Relaxed structures: Pmmn Ag3Sn(100) on F-43m YPtSb(110)

4 cells of Ag3Sn(100) on 4 of YPtSb(110), with [01-1] along [1-1-2]; the film is strained by +1.5% and −3.4% in the plane and +1.4% along its normal. The learned potential PET-MAD placed the film on the substrate, for up to three pairs of terminations. DFT then relaxed up to 6 Å on each side of the interface, with the rest of the substrate held and the rest of the film rigid, and the same atoms of each slab alone.

The interface (60 Ag, 40 Pt, 40 Sb, 20 Sn and 40 Y atoms), relaxed in r2SCAN+rVV10:
200
Lattice="4.6425 6.5655 0 -13.9276 6.5655 0 0 0 48" pbc="T T F"
Sb -11.607 6.561 7.271
Sb -6.965 6.561 7.271
Sb -2.322 6.561 7.271
Sb 2.32 6.561 7.271
Y -2.319 3.272 7.372
Y -11.604 9.838 7.372
Y -6.962 9.838 7.372
Y -2.319 9.838 7.372
Pt -9.283 4.957 7.566
Pt -4.64 4.957 7.566
Pt 0.002 4.957 7.566
Pt -9.283 11.523 7.566
Y 0 0.022 9.695
Pt -2.324 1.679 9.675
Sb -4.643 3.266 9.701
Sb -0.001 3.266 9.701
Y -9.285 6.588 9.695
Y -4.642 6.588 9.695
Y 0 6.588 9.695
Pt -11.609 8.244 9.675
Pt -6.966 8.244 9.675
Pt -2.324 8.244 9.675
Sb -9.286 9.832 9.701
Sb -4.643 9.832 9.701
Y -6.964 3.283 12.013
Y -2.321 3.283 12.013
Y 2.321 3.283 12.013
Pt -9.285 4.924 12.013
Pt -4.643 4.924 12.013
Pt 0 4.924 12.013
Sb -11.606 6.566 12.013
Sb -6.964 6.566 12.013
Sb -2.321 6.566 12.013
Sb 2.321 6.565 12.013
Y -6.964 9.848 12.013
Pt -9.285 11.49 12.013
Y 0 0 14.334
Pt -2.321 1.641 14.334
Sb -4.643 3.283 14.334
Sb 0 3.283 14.334
Y -9.285 6.566 14.334
Y -4.643 6.566 14.334
Y 0 6.565 14.334
Pt -11.606 8.207 14.334
Pt -6.964 8.207 14.334
Pt -2.321 8.207 14.334
Sb -9.285 9.848 14.334
Sb -4.643 9.848 14.334
Y -6.964 3.283 16.656
Y -2.321 3.283 16.656
Y 2.321 3.283 16.656
Pt -9.285 4.924 16.656
Pt -4.643 4.924 16.656
Pt 0 4.924 16.656
Sb -11.606 6.566 16.656
Sb -6.964 6.566 16.656
Sb -2.321 6.566 16.656
Sb 2.321 6.565 16.656
Y -6.964 9.848 16.656
Pt -9.285 11.49 16.656
Y 0 0 18.977
Pt -2.321 1.641 18.977
Sb -4.643 3.283 18.977
Sb 0 3.283 18.977
Y -9.285 6.566 18.977
Y -4.643 6.566 18.977
Y 0 6.565 18.977
Pt -11.606 8.207 18.977
Pt -6.964 8.207 18.977
Pt -2.321 8.207 18.977
Sb -9.285 9.848 18.977
Sb -4.643 9.848 18.977
Y -6.964 3.283 21.298
Y -2.321 3.283 21.298
Y 2.321 3.283 21.298
Pt -9.285 4.924 21.298
Pt -4.643 4.924 21.298
Pt 0 4.924 21.298
Sb -11.606 6.566 21.298
Sb -6.964 6.566 21.298
Sb -2.321 6.566 21.298
Sb 2.321 6.565 21.298
Y -6.964 9.848 21.298
Pt -9.285 11.49 21.298
Y 0 0 23.619
Pt -2.321 1.641 23.619
Sb -4.643 3.283 23.619
Sb 0 3.283 23.619
Y -9.285 6.566 23.619
Y -4.643 6.566 23.619
Y 0 6.565 23.619
Pt -11.606 8.207 23.619
Pt -6.964 8.207 23.619
Pt -2.321 8.207 23.619
Sb -9.285 9.848 23.619
Sb -4.643 9.848 23.619
Y 2.316 3.291 25.922
Pt -9.294 4.919 25.877
Pt -4.626 4.945 25.921
Pt -0.012 4.97 25.919
Sb -6.962 6.509 25.93
Sb -11.62 6.562 25.94
Y -6.968 9.826 25.917
Pt -9.286 11.497 25.914
Y -2.301 3.264 25.983
Sb -2.341 6.579 25.975
Sb 2.354 6.581 25.985
Y -2.325 9.841 25.958
Pt -7.002 8.076 28.088
Sb -9.271 9.698 28.12
Sb -4.58 3.245 28.214
Sb 0.101 3.319 28.232
Y -9.347 6.44 28.243
Pt -11.579 8.164 28.184
Pt -2.396 8.19 28.232
Sb -4.775 9.772 28.246
Y 0.029 6.585 28.252
Y -9.224 13.007 28.319
Pt -2.196 1.589 28.355
Y -4.657 6.472 28.365
Ag -11.718 9.652 30.602
Ag -5.732 3.579 30.747
Ag -2.918 4.21 30.663
Sn -7.462 5.844 30.722
Ag 2.667 5.846 30.664
Sn -1.98 6.996 30.712
Sn -0.871 1.94 30.842
Ag -0.073 4.811 30.771
Ag -12.258 6.871 30.815
Ag -3.787 9.18 30.823
Sn -8.78 10.823 30.803
Ag -5.691 11.353 30.758
Ag 0.889 7.996 30.871
Ag -6.738 8.608 30.852
Ag -9.587 7.804 30.952
Ag -4.731 6.426 31.283
Ag -10.532 10.923 33.144
Ag -2.325 2.696 33.218
Ag 0.542 3.484 33.244
Ag -7.28 3.974 33.173
Ag -1.508 5.498 33.239
Ag -9.273 6.042 33.234
Ag -0.661 8.453 33.185
Ag -0.324 0.546 33.296
Sn 1.382 6.368 33.281
Sn -11.335 8.056 33.325
Ag -8.435 8.959 33.273
Sn -5.484 9.685 33.272
Ag -7.48 11.787 33.291
Sn -4.39 4.639 33.396
Ag -6.506 6.88 33.359
Ag -3.398 7.704 33.351
Sn -0.689 2.323 35.705
Ag 2.214 3.145 35.706
Ag -5.636 3.509 35.706
Ag -2.746 4.343 35.705
Ag 0.167 5.15 35.706
Sn -7.653 5.606 35.705
Ag 3.057 5.985 35.705
Ag -4.75 6.428 35.706
Ag -12.6 6.792 35.706
Sn -1.85 7.247 35.705
Ag -9.71 7.626 35.705
Ag 1.053 8.069 35.706
Ag -6.797 8.433 35.706
Ag -3.907 9.267 35.705
Sn -8.814 10.53 35.705
Ag -5.911 11.352 35.706
Ag -0.344 0.647 38.13
Ag -2.319 2.693 38.139
Ag 0.497 3.49 38.148
Ag -7.307 3.93 38.13
Sn -4.406 4.701 38.12
Ag -1.504 5.571 38.13
Ag -9.283 5.976 38.139
Sn 1.397 6.343 38.12
Ag -6.467 6.773 38.148
Ag -3.48 7.617 38.139
Sn -11.37 7.984 38.12
Ag -0.664 8.414 38.148
Ag -8.468 8.854 38.13
Sn -5.567 9.625 38.12
Ag -10.443 10.9 38.139
Ag -7.627 11.697 38.148
Ag 2.211 3.173 40.519
Ag -5.659 3.549 40.514
Ag -2.716 4.373 40.497
Ag 0.144 5.191 40.514
Ag 3.088 6.014 40.497
Ag -4.753 6.456 40.519
Ag -12.623 6.832 40.514
Ag -9.679 7.655 40.497
Ag 1.05 8.098 40.519
Ag -6.82 8.473 40.514
Ag -3.876 9.297 40.497
Ag -5.913 11.38 40.519
Sn -0.694 2.35 40.774
Sn -7.658 5.633 40.774
Sn -1.855 7.275 40.774
Sn -8.819 10.557 40.774

The strained slab of Pmmn Ag3Sn(100) alone (60 Ag and 20 Sn atoms), relaxed in r2SCAN+rVV10:
80
Lattice="4.6425 6.5655 0 -13.9276 6.5655 0 0 0 24" pbc="T T F"
Sn -0.696 2.357 7.015
Sn -7.661 5.639 7.015
Sn -1.857 7.281 7.015
Sn -8.821 10.564 7.015
Ag 2.216 3.191 7.149
Ag -4.747 6.473 7.148
Ag 1.056 8.115 7.148
Ag -5.907 11.398 7.148
Ag -5.646 3.559 7.163
Ag -2.718 4.393 7.159
Ag 0.158 5.2 7.163
Ag 3.085 6.034 7.159
Ag -12.61 6.841 7.163
Ag -9.681 7.677 7.159
Ag -6.806 8.482 7.164
Ag -3.879 9.317 7.159
Ag 0.515 3.512 9.548
Ag -6.449 6.794 9.547
Ag -0.647 8.436 9.547
Ag -7.61 11.718 9.547
Ag -0.326 0.641 9.576
Ag -2.317 2.708 9.555
Ag -7.291 3.924 9.576
Sn -4.378 4.719 9.559
Ag -1.488 5.566 9.576
Ag -9.281 5.991 9.555
Sn 1.425 6.361 9.559
Ag -3.478 7.632 9.555
Sn -11.342 8.002 9.559
Ag -8.451 8.848 9.576
Sn -5.539 9.644 9.559
Ag -10.441 10.915 9.555
Sn -0.689 2.329 11.996
Ag 2.215 3.151 11.997
Ag -5.635 3.514 11.997
Ag -2.745 4.349 11.996
Ag 0.168 5.156 11.997
Sn -7.652 5.612 11.996
Ag 3.058 5.99 11.996
Ag -4.749 6.433 11.997
Ag -12.599 6.797 11.997
Sn -1.849 7.253 11.996
Ag -9.709 7.631 11.996
Ag 1.054 8.075 11.997
Ag -6.796 8.438 11.997
Ag -3.906 9.273 11.996
Sn -8.813 10.536 11.996
Ag -5.91 11.358 11.997
Ag -0.343 0.652 14.421
Ag -2.318 2.699 14.43
Ag 0.498 3.496 14.439
Ag -7.307 3.935 14.421
Sn -4.405 4.707 14.411
Ag -1.503 5.577 14.421
Ag -9.282 5.981 14.43
Sn 1.398 6.348 14.411
Ag -6.466 6.778 14.439
Ag -3.479 7.623 14.43
Sn -11.369 7.99 14.411
Ag -0.663 8.42 14.439
Ag -8.467 8.859 14.421
Sn -5.566 9.631 14.411
Ag -10.443 10.905 14.43
Ag -7.626 11.703 14.439
Ag 2.212 3.179 16.81
Ag -5.658 3.555 16.805
Ag -2.715 4.378 16.788
Ag 0.145 5.196 16.805
Ag 3.088 6.019 16.788
Ag -4.752 6.462 16.81
Ag -12.622 6.838 16.805
Ag -9.678 7.661 16.788
Ag 1.051 8.103 16.81
Ag -6.819 8.479 16.805
Ag -3.875 9.302 16.788
Ag -5.913 11.386 16.81
Sn -0.694 2.356 17.065
Sn -7.657 5.639 17.065
Sn -1.854 7.28 17.065
Sn -8.818 10.563 17.065
